Relaxed surfaces of Ba4TaTi7As8O4 (Pmmm)

Miller indices refer to the conventional cell with roughly a = 8.1 Å, b = 8.1 Å, c = 7.4 Å. A slab's termination, or an adsorbate's site, needn't be the most stable one. Unless it was free, the lattice is the bulk crystal's, which may come from another functional.

A (001) slab with As14Ba2Ta2Ti14O8 beyond the crystal's formula (As30Ba10O16Ta4Ti28, net moment 0.7 μB), relaxed in r2SCAN:
88
Lattice="8.0775 0 0 0 16.275 0 0 0 30.6233" pbc="T T F"
Ba 2.073 0.001 8.301
As 0.033 1.904 9.85
As 3.994 1.988 9.941
As 0.014 6.11 9.939
As 0.013 10.138 9.851
As 4.008 14.308 9.899
As 0.039 14.351 9.851
As 4.02 10.163 9.977
Ti 8.075 3.915 11.534
Ti 6.192 10.236 11.536
Ti 4.036 12.203 11.494
Ti 0.001 12.331 11.49
Ti 6.093 2.002 11.574
O 2.032 4.068 11.64
O 6.033 4.062 11.56
O 5.988 8.119 11.62
Ta 8.071 8.164 11.648
Ti 1.878 10.238 11.577
O 6.063 12.232 11.631
Ti 6.023 14.245 11.579
Ti 1.985 2.011 11.693
Ti 4.038 3.841 11.737
Ti 1.81 6.081 11.715
Ti 6.255 6.082 11.69
O 2.077 8.118 11.668
O 2.015 12.225 11.713
Ti 2.064 14.235 11.694
Ta 0 16.242 11.708
Ti 4.042 16.243 11.716
Ti 4.034 8.424 11.789
O 6.035 16.263 11.872
O 2.043 16.261 11.998
As 4.047 6.105 13.183
As 8.04 2.084 13.449
As 8.057 10.16 13.422
As 4.076 14.186 13.446
As 8.05 14.183 13.436
As 4.067 2.091 13.487
As 8.058 6.088 13.451
As 4.05 10.21 13.495
Ba 2.021 12.234 15.237
Ba 2.012 0 15.284
Ba 6.066 0 15.339
Ba 2.026 8.139 15.302
Ba 6.052 8.136 15.322
Ba 6.059 12.233 15.266
Ba 2.019 4.042 15.358
Ba 6.057 4.04 15.387
As 4.028 6.065 17.129
As 4.011 14.184 17.137
As 0.027 2.092 17.187
As 4.002 2.089 17.178
As 0.021 6.114 17.201
As 0.02 10.187 17.172
As 0.038 14.191 17.174
As 4.031 10.17 17.44
O 6.035 0.014 18.625
O 2.042 0.012 18.751
Ti 4.044 7.851 18.835
Ta 0 0.033 18.915
Ti 4.036 0.032 18.907
Ti 6.013 2.04 18.929
O 6.063 4.05 18.91
Ti 1.823 10.193 18.934
Ti 6.268 10.194 18.909
Ti 4.04 12.434 18.886
Ti 6.093 14.264 18.93
Ti 2.055 2.03 19.044
O 2.015 4.043 18.992
Ti 6.199 6.037 19.046
Ta 0.007 8.111 18.975
O 2.089 8.156 19.003
O 6.001 8.157 18.955
O 6.046 12.207 18.984
Ti 1.984 14.273 19.05
Ti -0.001 3.944 19.134
Ti 4.041 4.072 19.129
Ti 1.885 6.039 19.087
O 2.044 12.213 19.064
Ti 0.003 12.36 19.089
As 4.058 6.112 20.646
As 4.069 1.967 20.724
As 8.064 10.165 20.684
As 4.084 14.287 20.682
As 8.039 1.924 20.773
As 8.064 6.137 20.772
As 8.044 14.371 20.773
Ba 6.005 -0.001 22.323

A (001) slab with Ba4 beyond the crystal's formula (As32Ba20O16Ta4Ti28, net moment 1.7 μB), relaxed in r2SCAN:
100
Lattice="8.0775 0 0 0 16.275 0 0 0 30.629" pbc="T T F"
Ba 2.026 8.134 8.355
Ba 6.052 8.134 8.355
Ba 2.021 3.788 8.487
Ba 6.057 3.788 8.487
Ba 2.02 12.485 8.49
Ba 6.057 12.485 8.49
As 0 6.028 9.709
As 4.039 6.023 9.704
As 0 10.233 9.709
As 4.039 10.256 9.704
As 0 1.862 9.887
As 4.039 1.876 9.909
As 0 14.42 9.894
As 4.039 14.396 9.894
O 2.039 8.136 11.189
O 6.038 8.136 11.189
O 2.014 4.064 11.463
O 6.064 4.064 11.463
Ta 0 8.115 11.509
Ti 4.039 8.184 11.503
O 2.022 12.21 11.458
O 6.056 12.21 11.458
Ti 0 4.049 11.628
Ti 4.039 4.05 11.626
Ti 2.032 6.098 11.559
Ti 6.046 6.098 11.559
Ti 2.015 10.171 11.56
Ti 6.063 10.171 11.56
Ti 0 12.211 11.622
Ti 4.039 12.237 11.626
Ta 0 0.027 11.745
Ti 2.037 2.023 11.685
Ti 6.04 2.023 11.685
Ti 2.02 14.255 11.678
Ti 6.058 14.255 11.678
Ti 4.039 16.218 11.743
O 2.043 0.001 11.945
O 6.035 0.001 11.945
As 0 6.171 13.324
As 4.039 6.196 13.304
As 0 10.081 13.318
As 4.039 10.11 13.314
As 0 2.13 13.464
As 4.039 2.133 13.457
As 4.039 14.131 13.459
As 0 14.158 13.455
Ba 2.028 0 15.315
Ba 6.05 0 15.315
Ba 2.029 4.128 15.315
Ba 6.048 4.128 15.315
Ba 2.032 8.137 15.315
Ba 6.045 8.137 15.315
Ba 2.029 12.147 15.314
Ba 6.048 12.147 15.314
As 0 2.117 17.174
As 4.039 2.144 17.17
As 0 14.145 17.165
As 4.039 14.142 17.172
As 0 6.194 17.311
As 4.039 6.165 17.315
As 0 10.104 17.305
As 4.039 10.079 17.325
O 2.043 -0.001 18.684
O 6.035 -0.001 18.684
Ti 4.039 0.057 18.886
Ti 2.037 14.252 18.944
Ti 6.04 14.252 18.944
Ta 0 16.248 18.884
Ti 2.02 2.02 18.951
Ti 6.058 2.02 18.951
Ti 4.039 4.038 19.003
Ti 0 4.064 19.007
Ti 0 12.226 19.001
Ti 4.039 12.225 19.003
Ti 2.015 6.104 19.069
Ti 6.063 6.104 19.069
Ti 4.039 8.091 19.126
Ta 0 8.16 19.12
Ti 2.032 10.177 19.07
Ti 6.046 10.177 19.07
O 2.022 4.065 19.171
O 6.056 4.065 19.171
O 2.014 12.211 19.166
O 6.064 12.211 19.166
O 2.039 8.139 19.44
O 6.038 8.139 19.44
As 0 1.855 20.735
As 4.039 1.878 20.735
As 0 14.413 20.742
As 4.039 14.399 20.721
As 0 6.042 20.92
As 4.039 6.019 20.925
As 0 10.247 20.92
As 4.039 10.252 20.925
Ba 2.02 3.79 22.139
Ba 6.057 3.79 22.139
Ba 2.021 12.487 22.142
Ba 6.057 12.487 22.142
Ba 2.026 8.141 22.274
Ba 6.052 8.141 22.274

A (001) slab with As2Ba4 beyond the crystal's formula (As34Ba20O16Ta4Ti28, net moment 2.4 μB), relaxed in r2SCAN:
102
Lattice="8.0775 0 0 0 16.275 0 0 0 34.4588" pbc="T T F"
As 4.039 2.216 9.073
Ba 2.02 16.263 10.227
Ba 6.057 16.263 10.227
Ba 2.016 4.392 10.348
Ba 6.062 4.392 10.348
Ba 2.016 11.899 10.429
Ba 6.061 11.899 10.429
As 0 2.108 11.61
As 0 14.139 11.647
As 4.039 14.139 11.619
As 4.039 2.133 11.654
As 0 6.322 11.843
As 4.039 6.281 11.839
As 0 9.989 11.84
As 4.039 9.999 11.859
O 2.037 16.267 13.112
O 6.041 16.267 13.112
Ti 4.039 0.034 13.394
Ti 2.001 2.042 13.449
Ti 6.077 2.042 13.449
O 2.017 4.083 13.401
O 6.061 4.083 13.401
O 2.016 12.198 13.407
O 6.062 12.198 13.407
Ta 0 16.247 13.422
Ti 0 4.087 13.533
Ti 4.039 4.112 13.524
Ti 2.027 14.23 13.478
Ti 6.051 14.23 13.478
Ti 2.018 6.124 13.613
Ti 6.059 6.124 13.613
Ti 2.037 10.163 13.637
Ti 6.041 10.163 13.637
Ti 0 12.188 13.564
Ti 4.039 12.187 13.562
Ti 4.039 8.084 13.705
Ta 0 8.168 13.707
O 2.044 8.142 13.926
O 6.034 8.142 13.926
As 0 1.94 15.221
As 4.039 1.971 15.194
As 0 14.315 15.249
As 4.039 14.341 15.223
As 0 6.015 15.389
As 4.039 5.979 15.388
As 0 10.283 15.412
As 4.039 10.281 15.401
Ba 2.034 0 17.229
Ba 6.043 0 17.229
Ba 2.03 3.994 17.208
Ba 6.048 3.994 17.208
Ba 2.029 8.137 17.229
Ba 6.049 8.137 17.229
Ba 2.03 12.281 17.25
Ba 6.048 12.281 17.25
As 0 5.992 19.047
As 4.039 5.994 19.058
As 0 10.26 19.07
As 4.039 10.296 19.07
As 4.039 1.934 19.236
As 0 1.96 19.21
As 0 14.335 19.238
As 4.039 14.304 19.265
O 2.044 8.133 20.533
O 6.034 8.133 20.533
Ti 2.037 6.112 20.822
Ti 6.041 6.112 20.822
Ta 0 8.107 20.751
Ti 4.039 8.191 20.754
Ti 2.018 10.151 20.845
Ti 6.059 10.151 20.845
Ti 0 4.087 20.895
Ti 4.039 4.088 20.896
Ti 0 12.188 20.926
Ti 4.039 12.163 20.935
Ta 0 0.028 21.037
Ti 2.027 2.045 20.981
Ti 6.051 2.045 20.981
Ti 2.001 14.233 21.009
Ti 6.077 14.233 21.009
O 2.016 4.077 21.052
O 6.062 4.077 21.052
O 2.017 12.192 21.058
O 6.061 12.192 21.058
Ti 4.039 16.241 21.065
O 2.037 0.008 21.346
O 6.041 0.008 21.346
As 0 6.286 22.619
As 4.039 6.276 22.6
As 0 9.953 22.616
As 4.039 9.994 22.62
As 0 2.136 22.812
As 4.039 2.136 22.839
As 4.039 14.142 22.805
As 0 14.167 22.849
Ba 2.016 4.376 24.03
Ba 6.061 4.376 24.03
Ba 2.016 11.883 24.111
Ba 6.062 11.883 24.111
Ba 2.02 0.012 24.232
Ba 6.057 0.012 24.232
As 4.039 14.059 25.386

A (001) slab with Ba6 beyond the crystal's formula (As32Ba22O16Ta4Ti28, net moment 1.3 μB), relaxed in r2SCAN:
102
Lattice="8.0775 0 0 0 16.275 0 0 0 30.629" pbc="T T F"
Ba 6.034 0.007 8.317
Ba 2.02 3.865 8.423
Ba 2.025 8.136 8.355
Ba 6.054 8.136 8.381
Ba 2.024 12.4 8.43
Ba 6.064 4.031 8.471
Ba 6.059 12.24 8.476
As 0.023 6.074 9.743
As 4.019 6.067 9.741
As 0.02 10.191 9.747
As 4.018 10.206 9.743
As 4.049 1.941 9.845
As 8.07 1.927 9.828
As 4.047 14.332 9.832
As 8.067 14.352 9.831
O 6.041 8.136 11.234
O 2.04 8.136 11.256
O 2.015 4.061 11.424
O 6.066 4.076 11.438
O 2.022 12.213 11.417
O 6.053 12.199 11.431
Ti 4.037 8.167 11.55
Ti 2.028 2.027 11.633
Ti 0.002 4.057 11.616
Ti 4.039 4.064 11.612
Ti 2.031 6.101 11.586
Ti 6.049 6.108 11.588
Ta 0.005 8.119 11.557
Ti 2.019 10.168 11.587
Ti 6.059 10.162 11.59
Ti 0 12.201 11.607
Ti 4.037 12.216 11.613
Ti 2.02 14.252 11.626
Ta 0.002 0.017 11.663
O 6.033 0.001 11.742
Ti 6.054 2.045 11.662
Ti 6.053 14.234 11.657
Ti 4.034 16.233 11.667
O 2.041 0 11.774
As 0.002 6.142 13.349
As 4.04 6.165 13.33
As 0 10.112 13.342
As 4.038 10.134 13.337
As 0.003 2.089 13.425
As 4.038 2.095 13.412
As 0 14.192 13.413
As 4.034 14.171 13.414
Ba 2.027 0 15.295
Ba 6.05 0 15.334
Ba 2.034 4.097 15.313
Ba 6.049 4.096 15.316
Ba 2.03 8.138 15.316
Ba 6.048 8.137 15.313
Ba 2.029 12.178 15.313
Ba 6.044 12.178 15.316
As 0 2.083 17.216
As 4.044 2.104 17.215
As 4.039 14.18 17.217
As 8.074 14.186 17.204
As 4.04 6.141 17.293
As 0 6.163 17.287
As 4.038 10.11 17.299
As 8.075 10.133 17.28
O 2.044 -0.001 18.887
O 6.036 0 18.855
Ti 4.044 0.042 18.962
Ti 2.025 2.041 18.972
Ti 6.058 2.023 19.003
Ti 0 4.074 19.022
Ti 4.04 4.059 19.016
Ti 2.018 6.113 19.039
Ti 6.059 6.107 19.042
Ti 2.029 10.167 19.041
Ti 6.047 10.173 19.043
Ti 4.038 12.21 19.017
Ti 8.075 12.218 19.013
Ti 2.023 14.23 18.967
Ti 6.05 14.248 18.996
Ta 8.076 16.258 18.966
Ti 4.04 8.108 19.079
Ta 8.073 8.156 19.072
O 2.024 4.076 19.198
O 6.055 4.062 19.212
O 2.012 12.199 19.191
O 6.062 12.214 19.205
O 2.036 8.139 19.395
O 6.038 8.139 19.373
As 0.01 1.923 20.798
As 4.03 1.943 20.797
As 0.008 14.348 20.801
As 4.029 14.334 20.784
As 4.06 6.069 20.886
As 8.058 6.084 20.882
As 4.058 10.208 20.888
As 8.055 10.201 20.886
Ba 6.054 3.875 22.199
Ba 2.019 4.035 22.153
Ba 2.023 8.139 22.248
Ba 2.014 12.244 22.158
Ba 6.058 12.41 22.206
Ba 6.052 8.139 22.274
Ba 2.044 16.268 22.312
